Relaxed surfaces of Cu3Al (Pm-3m)

Miller indices refer to the conventional cell with roughly a = 3.7 Å. A slab's termination, or an adsorbate's site, needn't be the most stable one. Unless it was free, the lattice is the bulk crystal's, which may come from another functional.

A (111) slab (5 Al and 15 Cu atoms), relaxed in r2SCAN:
20
Lattice="5.15 0 0 2.575 4.46 0 0 0 22.5499" pbc="T T F"
Al 0 0 6.97
Cu 2.575 0.005 7.098
Cu 1.292 2.228 7.098
Cu 3.858 2.228 7.098
Cu 1.284 0.741 9.186
Cu 3.866 0.741 9.186
Cu 2.575 2.977 9.186
Al 5.15 2.973 9.163
Al 2.575 1.487 11.275
Cu 5.15 1.487 11.275
Cu 3.862 3.717 11.275
Cu 6.437 3.717 11.275
Al 0 0 13.387
Cu 3.866 2.232 13.363
Cu 6.434 2.232 13.363
Cu 5.15 4.456 13.363
Cu 1.292 0.746 15.452
Cu 3.858 0.746 15.452
Cu 2.575 2.968 15.452
Al 5.15 2.973 15.58

A (111) slab with F added as an adsorbate (15 Al, 45 Cu and 1 F atoms), relaxed in r2SCAN with the first 36 atoms held:
61
Lattice="7.725 4.46 0 0 8.92 0 0 0 22.5499" pbc="T T F"
Al 0 0 5.72
Al 2.575 4.46 5.72
Al 5.15 8.92 5.72
Cu 1.292 2.228 5.848
Cu 3.858 2.228 5.848
Cu 0 4.465 5.848
Cu 5.15 4.465 5.848
Cu 1.283 6.688 5.848
Cu 3.867 6.688 5.848
Cu 6.433 6.688 5.848
Cu 2.575 8.925 5.848
Cu 6.442 11.148 5.848
Cu 1.284 0.741 7.936
Al 0 2.973 7.913
Cu 2.575 2.977 7.936
Al 5.15 2.973 7.913
Cu 1.291 5.201 7.936
Cu 3.859 5.201 7.936
Cu 6.441 5.201 7.936
Cu 0 7.437 7.936
Al 2.575 7.433 7.913
Cu 5.15 7.437 7.936
Cu 3.866 9.662 7.936
Cu 6.434 9.662 7.936
Cu 0 1.487 10.025
Al 2.575 1.487 10.025
Cu 1.287 3.717 10.025
Cu 3.862 3.717 10.025
Cu 6.437 3.717 10.025
Al 0 5.947 10.025
Cu 2.575 5.947 10.025
Al 5.15 5.947 10.025
Cu 1.287 8.177 10.025
Cu 3.862 8.177 10.025
Cu 6.437 8.177 10.025
Cu 5.15 10.407 10.025
Al 0.006 0.003 12.104
Cu 1.274 2.228 12.101
Cu 0.008 4.449 12.101
Al 2.569 4.463 12.104
Cu 1.301 6.688 12.101
Cu 3.857 6.703 12.101
Cu 6.443 6.703 12.101
Cu 2.567 8.909 12.101
Al 5.15 8.913 12.104
Cu 3.875 2.237 12.156
Cu 5.15 4.445 12.156
Cu 6.425 11.157 12.156
Cu 2.547 2.977 14.146
Cu 3.846 5.226 14.146
Cu 6.454 5.226 14.146
Cu 0.028 7.437 14.146
Cu 3.852 9.638 14.146
Cu 6.448 9.638 14.146
Cu 1.292 0.746 14.182
Cu 1.283 5.206 14.182
Cu 5.15 7.428 14.182
Al 0 2.973 14.337
Al 2.575 7.433 14.337
Al 5.15 2.973 14.573
F 5.15 2.973 16.246

A (111) slab with F added as an adsorbate (15 Al, 45 Cu and 1 F atoms), relaxed in r2SCAN with the first 36 atoms held:
61
Lattice="7.725 4.46 0 0 8.92 0 0 0 22.5499" pbc="T T F"
Al 0 0 5.72
Al 2.575 4.46 5.72
Al 5.15 8.92 5.72
Cu 1.292 2.228 5.848
Cu 3.858 2.228 5.848
Cu 0 4.465 5.848
Cu 5.15 4.465 5.848
Cu 1.283 6.688 5.848
Cu 3.867 6.688 5.848
Cu 6.433 6.688 5.848
Cu 2.575 8.925 5.848
Cu 6.442 11.148 5.848
Cu 1.284 0.741 7.936
Al 0 2.973 7.913
Cu 2.575 2.977 7.936
Al 5.15 2.973 7.913
Cu 1.291 5.201 7.936
Cu 3.859 5.201 7.936
Cu 6.441 5.201 7.936
Cu 0 7.437 7.936
Al 2.575 7.433 7.913
Cu 5.15 7.437 7.936
Cu 3.866 9.662 7.936
Cu 6.434 9.662 7.936
Cu 0 1.487 10.025
Al 2.575 1.487 10.025
Cu 1.287 3.717 10.025
Cu 3.862 3.717 10.025
Cu 6.437 3.717 10.025
Al 0 5.947 10.025
Cu 2.575 5.947 10.025
Al 5.15 5.947 10.025
Cu 1.287 8.177 10.025
Cu 3.862 8.177 10.025
Cu 6.437 8.177 10.025
Cu 5.15 10.407 10.025
Al 0.001 0.005 12.117
Cu 1.271 2.229 12.095
Cu 3.859 2.231 12.127
Cu 0.001 4.446 12.106
Al 2.566 4.461 12.103
Cu 1.307 6.681 12.09
Cu 3.858 6.704 12.102
Cu 6.432 6.7 12.11
Cu 2.571 8.91 12.106
Al 5.147 8.918 12.104
Cu 5.151 4.433 12.182
Cu 6.427 11.163 12.158
Cu 2.553 2.968 14.15
Cu 3.812 5.25 14.136
Cu 0.061 7.417 14.133
Cu 1.302 0.751 14.181
Cu 1.281 5.199 14.187
Cu 6.471 5.261 14.166
Cu 5.144 7.444 14.19
Cu 6.445 9.639 14.159
Cu 3.853 9.651 14.174
Al 0.009 2.981 14.339
Al 2.576 7.447 14.343
Al 5.113 11.825 14.451
F 5.501 3.62 15.94
